Relaxed structures from a DFT study of SiI4 adsorbed on Si-terminated tetragonal MoSi2(112) precovered with 7.3 Si per nm²

They can include metastable forms and reference structures, such as a clean host or a free molecule. Learned potentials proposed many of the starting structures, and made any amorphous part.

A slab (I4Mo24Si70), relaxed in rev-vdW-DF2 with the first 48 atoms held:
98
Lattice="12.8556 0 0 -3.222 9.6417 0 0 0 30" pbc="T T F"
Si 3.178 3.18 6
Si 9.606 3.18 6
Si -0.039 6.394 6
Si 6.389 6.394 6
Si 3.172 9.608 6
Si 9.6 9.608 6
Si 5.609 2.397 6.673
Si 12.036 2.397 6.673
Si 2.392 5.611 6.673
Si 8.82 5.611 6.673
Si -0.825 8.825 6.673
Si 5.603 8.825 6.673
Mo 1.581 1.583 7.321
Mo 8.009 1.583 7.321
Mo 4.793 4.797 7.321
Mo 11.22 4.797 7.321
Mo 1.576 8.011 7.321
Mo 8.004 8.011 7.321
Si 3.982 0.769 7.968
Si 10.41 0.769 7.968
Si 0.765 3.983 7.968
Si 7.193 3.983 7.968
Si 3.977 7.197 7.968
Si 10.404 7.197 7.968
Si 3.196 3.199 8.641
Si 9.624 3.199 8.641
Si -0.02 6.413 8.641
Si 6.407 6.413 8.641
Si 3.191 9.627 8.641
Si 9.619 9.627 8.641
Mo 5.597 2.385 9.289
Mo 12.024 2.385 9.289
Mo 2.38 5.599 9.289
Mo 8.808 5.599 9.289
Mo -0.836 8.813 9.289
Mo 5.591 8.813 9.289
Si 1.57 1.571 9.937
Si 7.997 1.571 9.937
Si 4.781 4.785 9.937
Si 11.209 4.785 9.937
Si 1.564 7.999 9.937
Si 7.992 7.999 9.937
Si 4 0.787 10.609
Si 10.428 0.787 10.609
Si 0.784 4.001 10.609
Si 7.212 4.001 10.609
Si 3.995 7.215 10.609
Si 10.423 7.215 10.609
Mo 3.18 3.187 11.268
Mo 9.607 3.182 11.271
Mo -0.03 6.399 11.33
Mo 6.399 6.403 11.299
Mo 3.178 9.617 11.277
Mo 9.606 9.617 11.281
Si 2.38 5.592 11.94
Si 8.814 5.58 11.94
Si -0.836 8.82 11.907
Si 5.582 8.829 11.91
Si 5.597 2.382 11.953
Si 12.022 2.376 11.956
Si 1.59 1.573 12.535
Si 4.782 4.813 12.546
Si 11.22 4.802 12.541
Si 8.023 8.021 12.473
Si 7.99 1.552 12.559
Si 1.6 8.015 12.653
Mo 3.995 0.802 13.196
Mo 10.433 0.756 13.214
Mo 4.027 7.257 13.216
Mo 10.399 7.257 13.235
Mo 0.823 3.995 13.272
Mo 7.248 4.025 13.274
Si 0.007 0.015 13.837
Si 9.634 3.138 13.787
Si 3.215 3.208 13.781
Si 6.44 6.409 13.833
Si 3.132 9.618 13.849
Si -0.015 6.375 13.912
Si -0.576 8.632 14.477
Si 8.885 5.557 14.615
Si 2.363 5.698 14.57
Si 5.625 8.73 14.555
Si 1.077 1.913 14.992
Si 7.39 2.009 14.975
Si -1.351 4.274 14.987
Si 5.027 4.403 15.021
Si 8.112 8.026 15.014
Si 11.493 1.903 15.333
Si 5 1.979 15.292
Si 9.34 0.907 15.915
Si 3.005 0.763 15.956
Si 10.636 6.339 15.974
Si 4.031 6.411 16.009
I 7.667 4.18 17.767
I 6.49 0.309 18.402
I 3.914 3.405 18.956
Si 6.255 2.662 19.15
I 6.972 2.808 21.492

A slab (I4Mo24Si70), relaxed in rev-vdW-DF2 with the first 48 atoms held:
98
Lattice="12.8556 0 0 -3.222 9.6417 0 0 0 30" pbc="T T F"
Si 3.178 3.18 6
Si 9.606 3.18 6
Si -0.039 6.394 6
Si 6.389 6.394 6
Si 3.172 9.608 6
Si 9.6 9.608 6
Si 5.609 2.397 6.673
Si 12.036 2.397 6.673
Si 2.392 5.611 6.673
Si 8.82 5.611 6.673
Si -0.825 8.825 6.673
Si 5.603 8.825 6.673
Mo 1.581 1.583 7.321
Mo 8.009 1.583 7.321
Mo 4.793 4.797 7.321
Mo 11.22 4.797 7.321
Mo 1.576 8.011 7.321
Mo 8.004 8.011 7.321
Si 3.982 0.769 7.968
Si 10.41 0.769 7.968
Si 0.765 3.983 7.968
Si 7.193 3.983 7.968
Si 3.977 7.197 7.968
Si 10.404 7.197 7.968
Si 3.196 3.199 8.641
Si 9.624 3.199 8.641
Si -0.02 6.413 8.641
Si 6.407 6.413 8.641
Si 3.191 9.627 8.641
Si 9.619 9.627 8.641
Mo 5.597 2.385 9.289
Mo 12.024 2.385 9.289
Mo 2.38 5.599 9.289
Mo 8.808 5.599 9.289
Mo -0.836 8.813 9.289
Mo 5.591 8.813 9.289
Si 1.57 1.571 9.937
Si 7.997 1.571 9.937
Si 4.781 4.785 9.937
Si 11.209 4.785 9.937
Si 1.564 7.999 9.937
Si 7.992 7.999 9.937
Si 4 0.787 10.609
Si 10.428 0.787 10.609
Si 0.784 4.001 10.609
Si 7.212 4.001 10.609
Si 3.995 7.215 10.609
Si 10.423 7.215 10.609
Mo 3.18 3.186 11.269
Mo 9.608 3.182 11.273
Mo -0.029 6.399 11.329
Mo 6.401 6.401 11.301
Mo 3.177 9.619 11.278
Mo 9.604 9.618 11.282
Si 2.381 5.591 11.938
Si 8.811 5.578 11.94
Si -0.839 8.82 11.903
Si 5.584 8.83 11.905
Si 5.595 2.379 11.951
Si 12.025 2.379 11.957
Si 1.589 1.574 12.539
Si 4.782 4.81 12.544
Si 11.223 4.806 12.545
Si 8.021 8.021 12.477
Si 7.99 1.552 12.559
Si 1.6 8.013 12.654
Mo 3.994 0.8 13.202
Mo 10.433 0.762 13.22
Mo 4.033 7.262 13.207
Mo 10.395 7.255 13.226
Mo 0.824 3.999 13.277
Mo 7.246 4.014 13.28
Si 0.008 0.016 13.837
Si 9.641 3.14 13.782
Si 3.21 3.204 13.785
Si 6.441 6.407 13.839
Si 3.128 9.614 13.848
Si -0.003 6.38 13.905
Si -0.594 8.627 14.461
Si 5.626 8.736 14.544
Si 8.874 5.523 14.605
Si 2.375 5.718 14.56
Si 1.071 1.921 15
Si 7.406 1.972 14.983
Si -1.372 4.319 15.008
Si 5.027 4.386 15.006
Si 8.142 8.014 15.02
Si 11.493 1.933 15.323
Si 5.014 1.972 15.306
Si 2.997 0.757 15.938
Si 9.37 0.883 15.939
Si 4.065 6.404 15.997
Si 10.539 6.366 15.999
I 0.753 7.367 18.055
I 2.408 3.627 18.153
I 11.428 4.14 19.077
Si 0.803 5.186 19.215
I 1.415 5.506 21.57

A slab (I4Mo24Si70), relaxed in rev-vdW-DF2 with the first 48 atoms held:
98
Lattice="12.8556 0 0 -3.222 9.6417 0 0 0 30" pbc="T T F"
Si 3.178 3.18 6
Si 9.606 3.18 6
Si -0.039 6.394 6
Si 6.389 6.394 6
Si 3.172 9.608 6
Si 9.6 9.608 6
Si 5.609 2.397 6.673
Si 12.036 2.397 6.673
Si 2.392 5.611 6.673
Si 8.82 5.611 6.673
Si -0.825 8.825 6.673
Si 5.603 8.825 6.673
Mo 1.581 1.583 7.321
Mo 8.009 1.583 7.321
Mo 4.793 4.797 7.321
Mo 11.22 4.797 7.321
Mo 1.576 8.011 7.321
Mo 8.004 8.011 7.321
Si 3.982 0.769 7.968
Si 10.41 0.769 7.968
Si 0.765 3.983 7.968
Si 7.193 3.983 7.968
Si 3.977 7.197 7.968
Si 10.404 7.197 7.968
Si 3.196 3.199 8.641
Si 9.624 3.199 8.641
Si -0.02 6.413 8.641
Si 6.407 6.413 8.641
Si 3.191 9.627 8.641
Si 9.619 9.627 8.641
Mo 5.597 2.385 9.289
Mo 12.024 2.385 9.289
Mo 2.38 5.599 9.289
Mo 8.808 5.599 9.289
Mo -0.836 8.813 9.289
Mo 5.591 8.813 9.289
Si 1.57 1.571 9.937
Si 7.997 1.571 9.937
Si 4.781 4.785 9.937
Si 11.209 4.785 9.937
Si 1.564 7.999 9.937
Si 7.992 7.999 9.937
Si 4 0.787 10.609
Si 10.428 0.787 10.609
Si 0.784 4.001 10.609
Si 7.212 4.001 10.609
Si 3.995 7.215 10.609
Si 10.423 7.215 10.609
Mo 3.18 3.186 11.269
Mo 9.608 3.182 11.273
Mo -0.029 6.398 11.329
Mo 6.401 6.402 11.302
Mo 3.177 9.619 11.278
Mo 9.604 9.619 11.282
Si 2.381 5.591 11.938
Si 8.811 5.579 11.94
Si -0.839 8.821 11.904
Si 5.584 8.831 11.905
Si 5.596 2.379 11.951
Si 12.025 2.379 11.956
Si 1.589 1.574 12.539
Si 4.782 4.81 12.544
Si 11.222 4.806 12.546
Si 8.022 8.022 12.477
Si 7.99 1.553 12.559
Si 1.6 8.013 12.654
Mo 3.994 0.8 13.202
Mo 10.433 0.763 13.22
Mo 4.033 7.262 13.206
Mo 10.395 7.256 13.226
Mo 0.824 3.998 13.278
Mo 7.247 4.015 13.281
Si 0.008 0.017 13.837
Si 9.642 3.141 13.782
Si 3.21 3.204 13.784
Si 6.439 6.407 13.839
Si 3.128 9.613 13.848
Si -0.005 6.379 13.905
Si -0.591 8.625 14.461
Si 5.627 8.736 14.544
Si 8.872 5.526 14.606
Si 2.377 5.715 14.56
Si 1.072 1.921 15.001
Si 7.404 1.973 14.983
Si -1.372 4.32 15.009
Si 5.027 4.384 15.006
Si 8.142 8.015 15.02
Si 11.494 1.935 15.322
Si 5.012 1.97 15.309
Si 2.995 0.755 15.938
Si 9.369 0.884 15.937
Si 4.066 6.404 15.997
Si 10.539 6.366 16
I 0.768 7.37 18.061
I 2.442 3.64 18.166
I 11.455 4.132 19.07
Si 0.823 5.189 19.221
I 1.422 5.514 21.578

A slab (I4Mo24Si70), relaxed in rev-vdW-DF2 with the first 48 atoms held:
98
Lattice="12.8556 0 0 -3.222 9.6417 0 0 0 30" pbc="T T F"
Si 3.178 3.18 6
Si 9.606 3.18 6
Si -0.039 6.394 6
Si 6.389 6.394 6
Si 3.172 9.608 6
Si 9.6 9.608 6
Si 5.609 2.397 6.673
Si 12.036 2.397 6.673
Si 2.392 5.611 6.673
Si 8.82 5.611 6.673
Si -0.825 8.825 6.673
Si 5.603 8.825 6.673
Mo 1.581 1.583 7.321
Mo 8.009 1.583 7.321
Mo 4.793 4.797 7.321
Mo 11.22 4.797 7.321
Mo 1.576 8.011 7.321
Mo 8.004 8.011 7.321
Si 3.982 0.769 7.968
Si 10.41 0.769 7.968
Si 0.765 3.983 7.968
Si 7.193 3.983 7.968
Si 3.977 7.197 7.968
Si 10.404 7.197 7.968
Si 3.196 3.199 8.641
Si 9.624 3.199 8.641
Si -0.02 6.413 8.641
Si 6.407 6.413 8.641
Si 3.191 9.627 8.641
Si 9.619 9.627 8.641
Mo 5.597 2.385 9.289
Mo 12.024 2.385 9.289
Mo 2.38 5.599 9.289
Mo 8.808 5.599 9.289
Mo -0.836 8.813 9.289
Mo 5.591 8.813 9.289
Si 1.57 1.571 9.937
Si 7.997 1.571 9.937
Si 4.781 4.785 9.937
Si 11.209 4.785 9.937
Si 1.564 7.999 9.937
Si 7.992 7.999 9.937
Si 4 0.787 10.609
Si 10.428 0.787 10.609
Si 0.784 4.001 10.609
Si 7.212 4.001 10.609
Si 3.995 7.215 10.609
Si 10.423 7.215 10.609
Mo 3.18 3.186 11.269
Mo 9.608 3.182 11.273
Mo -0.029 6.398 11.329
Mo 6.401 6.401 11.302
Mo 3.177 9.619 11.278
Mo 9.604 9.619 11.282
Si 2.381 5.591 11.938
Si 8.811 5.579 11.94
Si -0.839 8.82 11.904
Si 5.585 8.831 11.905
Si 5.596 2.379 11.951
Si 12.025 2.379 11.956
Si 1.589 1.573 12.539
Si 4.783 4.81 12.544
Si 11.222 4.806 12.546
Si 8.021 8.022 12.477
Si 7.99 1.553 12.559
Si 1.6 8.013 12.653
Mo 3.994 0.8 13.202
Mo 10.433 0.763 13.219
Mo 4.033 7.262 13.206
Mo 10.395 7.255 13.226
Mo 0.825 3.998 13.278
Mo 7.247 4.014 13.281
Si 0.007 0.016 13.837
Si 9.642 3.141 13.783
Si 3.21 3.204 13.784
Si 6.439 6.406 13.839
Si 3.128 9.613 13.848
Si -0.004 6.378 13.906
Si -0.591 8.624 14.461
Si 5.629 8.735 14.544
Si 8.872 5.525 14.606
Si 2.377 5.716 14.56
Si 1.072 1.921 15.001
Si 7.405 1.972 14.983
Si -1.371 4.319 15.009
Si 5.028 4.383 15.006
Si 8.143 8.011 15.021
Si 11.494 1.933 15.322
Si 5.013 1.969 15.308
Si 2.995 0.755 15.938
Si 9.369 0.883 15.937
Si 4.068 6.403 15.996
Si 10.539 6.365 16
I 0.774 7.363 18.059
I 2.448 3.632 18.165
I 11.462 4.127 19.073
Si 0.831 5.183 19.221
I 1.432 5.508 21.577
